Relaxed structures from a DFT study of HfBr4 adsorbed on bare β-Mo2N(001)

They can include metastable forms and reference structures, such as a clean host or a free molecule. Learned potentials proposed many of the starting structures, and made any amorphous part.

A slab (Br4HfMo64N32), relaxed in r2SCAN+rVV10 with the first 48 atoms held:
101
Lattice="12.0144 0 0 0 12.0144 0 0 0 27" pbc="T T F"
Mo 3.004 0 5
Mo 9.011 0 5
Mo 0 3.004 5
Mo 6.007 3.004 5
Mo 3.004 6.007 5
Mo 9.011 6.007 5
Mo 0 9.011 5
Mo 6.007 9.011 5
N 4.505 1.502 5.111
N 10.513 1.502 5.111
N 1.502 4.505 5.111
N 7.509 4.505 5.111
N 4.505 7.509 5.111
N 10.513 7.509 5.111
N 1.502 10.513 5.111
N 7.509 10.513 5.111
Mo 0 0 5.221
Mo 6.007 0 5.221
Mo 3.004 3.004 5.221
Mo 9.011 3.004 5.221
Mo 0 6.007 5.221
Mo 6.007 6.007 5.221
Mo 3.004 9.011 5.221
Mo 9.011 9.011 5.221
Mo 1.502 1.502 6.975
Mo 7.509 1.502 6.975
Mo 4.505 4.505 6.975
Mo 10.513 4.505 6.975
Mo 1.502 7.509 6.975
Mo 7.509 7.509 6.975
Mo 4.505 10.513 6.975
Mo 10.513 10.513 6.975
N 3.004 0 7.085
N 9.011 0 7.085
N 0 3.004 7.085
N 6.007 3.004 7.085
N 3.004 6.007 7.085
N 9.011 6.007 7.085
N 0 9.011 7.085
N 6.007 9.011 7.085
Mo 4.505 1.502 7.196
Mo 10.513 1.502 7.196
Mo 1.502 4.505 7.196
Mo 7.509 4.505 7.196
Mo 4.505 7.509 7.196
Mo 10.513 7.509 7.196
Mo 1.502 10.513 7.196
Mo 7.509 10.513 7.196
N 7.508 1.503 9.046
N 4.507 4.504 9.046
N 1.514 1.506 9.072
N 10.5 4.501 9.072
N 1.498 7.514 9.082
N 7.504 7.497 9.072
N 4.51 10.525 9.072
N 10.517 10.508 9.082
Mo 0.021 -0.001 9.19
Mo 6.029 0.028 9.152
Mo 3.031 3.025 9.152
Mo 8.983 2.982 9.152
Mo 5.986 5.98 9.152
Mo 11.993 6.008 9.19
Mo 3.003 9.032 9.19
Mo 9.012 8.989 9.19
Mo 0 3.003 9.299
Mo 6.007 3.004 9.319
Mo 2.989 6.022 9.304
Mo 9.032 6.029 9.3
Mo 0 9.011 9.311
Mo 6.007 9.011 9.299
Mo 2.982 11.993 9.3
Mo 9.026 12 9.304
Mo 10.53 1.503 10.958
Mo 1.484 4.504 10.957
Mo 4.507 7.526 10.957
Mo 10.517 7.513 10.96
Mo 1.498 10.508 10.96
Mo 7.508 10.496 10.957
Mo 1.435 1.468 11.059
Mo 4.497 1.494 11.051
Mo 7.484 1.529 11.124
Mo 4.53 4.48 11.124
Mo 7.517 4.514 11.052
Mo 10.58 4.54 11.059
Mo 1.521 7.489 11.064
Mo 7.544 7.577 11.059
Mo 4.471 10.445 11.059
Mo 10.494 10.532 11.064
N 2.917 3.009 11.236
N 9.097 2.999 11.237
N 6.003 6.094 11.236
N 6.012 11.929 11.236
N 0.011 6.041 11.398
N 2.97 8.999 11.397
N 9.045 9.023 11.397
N 12.003 11.981 11.398
Hf 6.007 3.004 13.152
Br 4.181 1.178 13.697
Br 7.833 4.831 13.697
Br 7.838 1.173 13.755
Br 4.175 4.836 13.754

A slab (Br4HfMo64N32), relaxed in rev-vdW-DF2 with the first 48 atoms held:
101
Lattice="12.0456 0 0 0 12.0456 0 0 0 27.0702" pbc="T T F"
Mo 3.012 0 5.013
Mo 9.034 0 5.013
Mo 0 3.012 5.013
Mo 6.023 3.012 5.013
Mo 3.012 6.023 5.013
Mo 9.034 6.023 5.013
Mo 0 9.034 5.013
Mo 6.023 9.034 5.013
N 4.517 1.506 5.124
N 10.54 1.506 5.124
N 1.506 4.517 5.124
N 7.529 4.517 5.124
N 4.517 7.529 5.124
N 10.54 7.529 5.124
N 1.506 10.54 5.124
N 7.529 10.54 5.124
Mo 0 0 5.235
Mo 6.023 0 5.235
Mo 3.012 3.012 5.235
Mo 9.034 3.012 5.235
Mo 0 6.023 5.235
Mo 6.023 6.023 5.235
Mo 3.012 9.034 5.235
Mo 9.034 9.034 5.235
Mo 1.506 1.506 6.993
Mo 7.529 1.506 6.993
Mo 4.517 4.517 6.993
Mo 10.54 4.517 6.993
Mo 1.506 7.529 6.993
Mo 7.529 7.529 6.993
Mo 4.517 10.54 6.993
Mo 10.54 10.54 6.993
N 3.012 0 7.103
N 9.034 0 7.103
N 0 3.012 7.103
N 6.023 3.012 7.103
N 3.012 6.023 7.103
N 9.034 6.023 7.103
N 0 9.034 7.103
N 6.023 9.034 7.103
Mo 4.517 1.506 7.215
Mo 10.54 1.506 7.215
Mo 1.506 4.517 7.215
Mo 7.529 4.517 7.215
Mo 4.517 7.529 7.215
Mo 10.54 7.529 7.215
Mo 1.506 10.54 7.215
Mo 7.529 10.54 7.215
N 1.507 1.505 9.073
N 7.52 1.503 9.098
N 4.515 4.508 9.098
N 10.536 4.521 9.107
N 1.508 7.537 9.098
N 7.533 7.525 9.106
N 4.516 10.54 9.073
N 10.549 10.542 9.098
Mo 0.023 0.018 9.181
Mo 2.994 2.988 9.183
Mo 9.019 3.013 9.21
Mo -0.001 6.039 9.21
Mo 6.024 6.007 9.21
Mo 9.05 9.033 9.21
Mo 3.029 9.057 9.18
Mo 5.999 12.028 9.184
Mo 3.012 0 9.33
Mo 9.034 0 9.32
Mo 6.036 3.025 9.319
Mo 12.033 3.024 9.323
Mo 3.012 6.023 9.32
Mo 9.034 6.023 9.329
Mo 6.036 9.022 9.323
Mo 12.033 9.021 9.318
Mo 10.522 1.508 10.998
Mo 1.503 4.536 10.998
Mo 7.531 4.52 10.999
Mo 4.519 7.51 10.997
Mo 10.537 7.526 10.999
Mo 7.548 10.537 10.998
Mo 4.521 1.51 11.088
Mo 7.587 1.535 11.091
Mo 10.553 4.503 11.096
Mo 4.546 4.576 11.091
Mo 1.475 7.47 11.091
Mo 7.515 7.542 11.096
Mo 1.503 10.537 11.086
Mo 10.482 10.51 11.091
Mo 1.529 1.483 11.155
Mo 4.496 10.566 11.155
N 11.967 0.007 11.27
N 3.005 3.092 11.272
N 3.018 8.956 11.269
N 6.103 12.04 11.273
N 9.041 3.041 11.413
N 6.053 6.029 11.413
N 12.016 6.016 11.413
N 9.028 9.004 11.413
Hf 3.011 0 13.203
Br 4.844 1.832 13.733
Br 1.178 10.213 13.731
Br 1.174 1.842 13.787
Br 4.847 10.204 13.787

A slab (Br4HfMo64N32), relaxed in vdW-DF2 with the first 48 atoms held:
101
Lattice="12.3616 0 0 0 12.3616 0 0 0 27.7803" pbc="T T F"
Mo 3.091 0 5.144
Mo 9.271 0 5.144
Mo 0 3.091 5.144
Mo 6.181 3.091 5.144
Mo 3.091 6.181 5.144
Mo 9.271 6.181 5.144
Mo 0 9.271 5.144
Mo 6.181 9.271 5.144
N 4.635 1.545 5.259
N 10.817 1.545 5.259
N 1.545 4.635 5.259
N 7.726 4.635 5.259
N 4.635 7.726 5.259
N 10.817 7.726 5.259
N 1.545 10.817 5.259
N 7.726 10.817 5.259
Mo 0 0 5.372
Mo 6.181 0 5.372
Mo 3.091 3.091 5.372
Mo 9.271 3.091 5.372
Mo 0 6.181 5.372
Mo 6.181 6.181 5.372
Mo 3.091 9.271 5.372
Mo 9.271 9.271 5.372
Mo 1.545 1.545 7.177
Mo 7.726 1.545 7.177
Mo 4.635 4.635 7.177
Mo 10.817 4.635 7.177
Mo 1.545 7.726 7.177
Mo 7.726 7.726 7.177
Mo 4.635 10.817 7.177
Mo 10.817 10.817 7.177
N 3.091 0 7.29
N 9.271 0 7.29
N 0 3.091 7.29
N 6.181 3.091 7.29
N 3.091 6.181 7.29
N 9.271 6.181 7.29
N 0 9.271 7.29
N 6.181 9.271 7.29
Mo 4.635 1.545 7.404
Mo 10.817 1.545 7.404
Mo 1.545 4.635 7.404
Mo 7.726 4.635 7.404
Mo 4.635 7.726 7.404
Mo 10.817 7.726 7.404
Mo 1.545 10.817 7.404
Mo 7.726 10.817 7.404
N 1.548 1.544 9.324
N 4.633 10.817 9.324
Mo 0.036 0.027 9.435
N 7.708 1.536 9.352
Mo 3.064 3.055 9.436
N 4.629 4.619 9.352
N 10.812 4.639 9.364
N 1.552 7.742 9.352
N 7.731 7.722 9.364
Mo 3.116 9.306 9.434
N 10.835 10.825 9.352
Mo 6.144 12.334 9.438
Mo 9.251 3.089 9.461
Mo 0.002 6.202 9.462
Mo 6.18 6.16 9.462
Mo 9.293 9.273 9.462
Mo 3.091 0 9.622
Mo 9.271 0 9.603
Mo 6.211 3.121 9.606
Mo 12.344 3.108 9.613
Mo 3.091 6.181 9.603
Mo 9.271 6.181 9.62
Mo 12.332 9.241 9.606
Mo 6.199 9.254 9.613
Mo 10.801 1.536 11.302
Mo 7.73 4.639 11.307
Mo 1.554 4.652 11.302
Mo 4.627 7.711 11.301
Mo 10.812 7.723 11.307
Mo 7.743 10.825 11.301
Mo 4.64 1.551 11.407
Mo 7.808 1.599 11.398
Mo 10.837 4.613 11.408
Mo 4.69 4.721 11.398
Mo 1.49 7.642 11.398
Mo 7.705 7.748 11.407
Mo 1.542 10.812 11.406
Mo 10.734 10.763 11.398
Mo 1.581 1.51 11.471
Mo 4.602 10.856 11.471
N 6.277 0.002 11.566
N 12.267 -0.001 11.562
N 3.092 3.188 11.563
N 3.09 9.175 11.56
N 9.288 3.13 11.731
N 6.224 6.199 11.731
N 12.318 6.163 11.731
N 9.254 9.231 11.731
Hf 3.09 0 13.592
Br 1.206 1.882 14.202
Br 4.957 1.869 14.181
Br 1.224 10.493 14.179
Br 4.973 10.479 14.202
